Relaxed surfaces of Ga2IrO6 (Pnnm)

Miller indices refer to the conventional cell with roughly a = 4.6 Å, b = 5.2 Å, c = 8.4 Å. A slab's termination, or an adsorbate's site, needn't be the most stable one. Unless it was free, the lattice is the bulk crystal's, which may come from another functional.

A (010) slab (16 Ga, 8 Ir and 48 O atoms), relaxed in r2SCAN:
72
Lattice="8.326 0 0 0 9.0179 0 0 0 25.4381" pbc="T T F"
O 4.163 1.186 7.455
O 4.163 5.695 7.455
O 2.771 3.468 7.969
O 5.555 3.468 7.969
O 2.771 7.977 7.969
O 5.555 7.977 7.969
Ir 4.163 2.418 8.687
Ir 4.163 6.927 8.687
Ga 1.755 4.456 9.122
Ga 6.571 4.456 9.122
Ga 1.755 8.965 9.122
Ga 6.571 8.965 9.122
O 0 0.587 9.298
O 0 5.096 9.298
O 2.768 1.353 9.686
O 5.558 1.353 9.686
O 2.768 5.862 9.686
O 5.558 5.862 9.686
O 4.163 3.263 10.386
O 4.163 7.772 10.386
O 1.368 3.402 10.638
O 6.958 3.402 10.638
O 1.368 7.911 10.638
O 6.958 7.911 10.638
Ga 2.626 2.226 11.439
Ga 5.7 2.226 11.439
Ir 0 4.501 11.422
Ga 2.626 6.735 11.439
Ga 5.7 6.735 11.439
Ir 0 9.01 11.422
O 4.163 1.393 12.247
O 4.163 5.902 12.247
O 1.372 1.015 12.263
O 6.954 1.015 12.263
O 1.372 5.524 12.263
O 6.954 5.524 12.263
O 2.791 3.27 13.175
O 5.535 3.27 13.175
O 0 3.647 13.19
O 2.791 7.779 13.175
O 5.535 7.779 13.175
O 0 8.156 13.19
Ir 4.163 2.247 14.016
Ga 1.537 4.481 13.998
Ga 6.789 4.481 13.998
Ir 4.163 6.756 14.016
Ga 1.537 8.99 13.998
Ga 6.789 8.99 13.998
O 2.795 1.148 14.799
O 5.531 1.148 14.799
O 2.795 5.657 14.799
O 5.531 5.657 14.799
O 0 1.008 15.051
O 0 5.517 15.051
O 1.395 3.607 15.751
O 6.931 3.607 15.751
O 1.395 8.116 15.751
O 6.931 8.116 15.751
O 4.163 2.842 16.139
O 4.163 7.351 16.139
Ga 2.408 2.202 16.315
Ga 5.918 2.202 16.315
Ga 2.408 6.711 16.315
Ga 5.918 6.711 16.315
Ir 0 0.164 16.751
Ir 0 4.673 16.751
O 1.392 1.214 17.469
O 6.934 1.214 17.469
O 1.392 5.723 17.469
O 6.934 5.723 17.469
O 0 3.44 17.981
O 0 7.949 17.981

A (114) slab (24 Ga, 12 Ir and 72 O atoms), relaxed in r2SCAN:
108
Lattice="6.8424 0 0 1.7787 15.9014 0 0 0 25.744" pbc="T T F"
O 3.053 14.965 7.168
O 3.674 4.072 7.54
O 5.395 6.562 7.464
O 2.139 1.505 7.672
Ga 3.693 5.755 8.128
O 7.297 8.495 8.212
O 1.467 5.67 8.309
Ir 1.238 0.103 8.538
Ir 5.5 8.001 8.565
O 5.327 9.87 8.619
Ga 3.09 2.786 8.66
O 3.562 7.622 8.673
O 2.413 10.863 8.677
Ga 7.513 10.204 8.985
O 6.597 1.026 9.111
O 4.279 12.565 9.056
O 7.125 12.072 9.183
Ga 2.173 12.612 9.413
O 6.285 14.565 9.44
O 2.09 14.458 9.526
O 1.51 3.288 9.593
Ga 3.991 10.613 9.738
O 2.507 0.221 9.778
Ga 6.445 2.814 9.833
O 4.485 2.53 9.902
Ir 1.428 5.179 10.002
O 3.384 5.505 10.043
O 6.387 4.705 10.195
Ir 5.714 13.01 10.195
O 5.485 7.512 10.298
O 1.424 7.023 10.614
Ga 3.326 7.378 10.659
O 7.417 9.629 10.766
O 3.278 9.264 10.91
Ga 7.733 15.13 10.872
O 5.119 11.422 11.157
O 2.548 11.836 11.164
O 4.476 13.86 11.441
O 4.547 0.29 11.509
O 7.153 13.445 11.546
Ga 6.936 7.892 11.612
O 6.355 2.57 11.718
Ga 4.37 15.72 11.69
Ir 4.452 2.195 11.882
O 1.46 4.724 11.904
Ir 1.948 10.185 12.032
O 2.361 15.632 11.966
O 2.578 1.777 12.084
O 4.388 4.074 12.294
Ga 6.375 4.492 12.357
O 3.529 6.759 12.461
O 6.223 6.371 12.608
Ga 3.946 12.395 12.604
O 5.548 8.786 12.774
O 1.302 8.646 12.976
Ga 2.903 5.038 13.146
O 7.469 11.061 13.142
O 3.32 10.674 13.289
Ga 7.317 12.94 13.394
O 2.46 13.358 13.456
Ir 4.902 7.248 13.718
O 4.27 15.654 13.668
O 4.488 1.8 13.784
O 5.389 12.709 13.846
Ir 2.397 15.237 13.869
O 7.337 14.865 14.032
Ga 2.478 1.713 14.059
Ga 6.756 9.541 14.138
O 0.523 1.242 14.241
O 6.539 3.988 14.205
O 2.373 3.573 14.309
O 4.301 5.596 14.586
O 1.73 6.01 14.593
O 3.572 8.169 14.839
Ga 5.959 2.302 14.878
O 6.274 7.804 14.984
Ga 3.523 10.054 15.091
O 5.426 10.41 15.136
O 1.364 9.921 15.453
Ir 1.136 4.422 15.555
O 7.305 12.729 15.553
O 3.466 11.927 15.708
Ir 5.421 12.254 15.748
O 2.363 14.903 15.85
Ga 7.246 14.619 15.917
O 2.564 1.309 15.971
Ga 2.859 6.819 16.011
O 4.759 2.975 16.223
O 5.339 14.145 16.157
O 0.565 2.868 16.31
Ga 4.676 4.821 16.338
O 5.316 0.505 16.642
O 6.567 5.36 16.568
O 2.571 4.868 16.694
Ga 6.179 7.229 16.766
O 4.437 6.57 17.073
O 1.522 7.562 17.13
O 3.288 9.81 17.077
Ga 3.759 14.647 17.09
Ir 3.832 1.428 17.212
Ir 1.349 9.432 17.186
O 5.383 11.762 17.441
O 6.396 8.937 17.541
Ga 3.157 11.677 17.622
O 2.931 0.028 18.08
O 3.177 13.361 18.21
O 1.454 10.871 18.286
O 3.796 2.473 18.578

A (011) slab (24 Ga, 12 Ir and 72 O atoms), relaxed in r2SCAN:
108
Lattice="9.0179 0 0 -4.5009 9.7846 0 0 0 25.968" pbc="T T F"
O 1.134 2.661 7.11
O 5.643 2.661 7.11
O -3.403 7.549 7.105
O 1.106 7.548 7.105
O -1.549 4.534 7.208
O 2.96 4.534 7.208
O -0.708 9.429 7.204
O 3.801 9.429 7.204
Ga 0.135 1.268 7.641
Ga 4.644 1.268 7.641
Ga -2.399 6.159 7.641
Ga 2.11 6.159 7.641
Ir 2.139 3.461 8.524
Ir 6.648 3.461 8.524
Ir 0.107 8.353 8.521
Ir 4.616 8.353 8.521
O 1.27 0.137 8.614
O 5.779 0.137 8.614
O 0.972 5.034 8.614
O 5.481 5.034 8.614
O 3.277 1.913 8.655
O 7.786 1.913 8.655
O -1.035 6.809 8.657
O 3.474 6.809 8.657
Ga 2.364 0.78 10.009
Ga 6.873 0.779 10.009
O 1.251 2.612 9.962
O 5.76 2.612 9.962
O -1.364 4.257 10.035
O 3.144 4.257 10.035
Ga -0.123 5.673 10.008
Ga 4.386 5.673 10.008
O 0.995 7.506 9.962
O 5.504 7.506 9.962
O -0.897 9.149 10.033
O 3.612 9.149 10.033
O 1.257 0.091 11.538
O 5.766 0.091 11.538
O 3.131 1.77 11.52
O 7.64 1.77 11.52
O 0.983 4.981 11.537
O 5.492 4.981 11.537
O -0.887 6.662 11.52
O 3.622 6.662 11.52
Ga 2.232 3.526 11.594
Ga 6.741 3.526 11.593
Ga 0.017 8.418 11.591
Ga 4.526 8.418 11.591
Ir 2.246 0.843 12.984
Ir 6.755 0.843 12.984
O 1.168 2.426 12.961
O 5.677 2.427 12.961
O -1.085 4.152 13.009
O 3.424 4.152 13.009
Ir -0.004 5.735 12.984
Ir 4.505 5.735 12.984
O 1.077 7.318 12.959
O 5.586 7.318 12.959
O -1.176 9.044 13.007
O 3.333 9.044 13.007
O 3.236 1.594 14.43
O 7.745 1.594 14.43
Ga -0.025 3.052 14.377
Ga 4.484 3.052 14.377
O 0.879 4.808 14.448
O 5.388 4.808 14.448
O -0.992 6.489 14.431
O 3.517 6.489 14.431
Ga -2.24 7.944 14.375
Ga 2.269 7.944 14.375
O -3.139 9.7 14.448
O 1.37 9.7 14.448
O 0.889 2.321 15.935
O 5.398 2.321 15.935
O -3.152 7.213 15.933
O 1.356 7.213 15.933
Ga 2.129 0.906 15.959
Ga 6.638 0.906 15.959
O -1.003 3.964 16.006
O 3.506 3.964 16.006
Ga 0.115 5.798 15.96
Ga 4.624 5.798 15.96
O -1.259 8.859 16.006
O 3.25 8.858 16.006
O 1.027 4.661 17.311
O 5.536 4.661 17.311
O -3.285 9.557 17.313
O 1.224 9.557 17.313
O 3.223 1.548 17.354
O 7.732 1.548 17.354
Ir -0.115 3.117 17.447
Ir 4.393 3.117 17.447
O -0.98 6.436 17.354
O 3.529 6.436 17.354
Ir -2.147 8.009 17.444
Ir 2.362 8.009 17.444
Ga -0.151 0.417 18.327
Ga 4.358 0.417 18.327
Ga -2.118 5.311 18.327
Ga 2.391 5.311 18.327
O 0.7 2.041 18.764
O 5.209 2.041 18.764
O -2.968 6.936 18.76
O 1.541 6.936 18.76
O -1.114 3.922 18.863
O 3.395 3.922 18.863
O -1.142 8.809 18.858
O 3.366 8.809 18.858
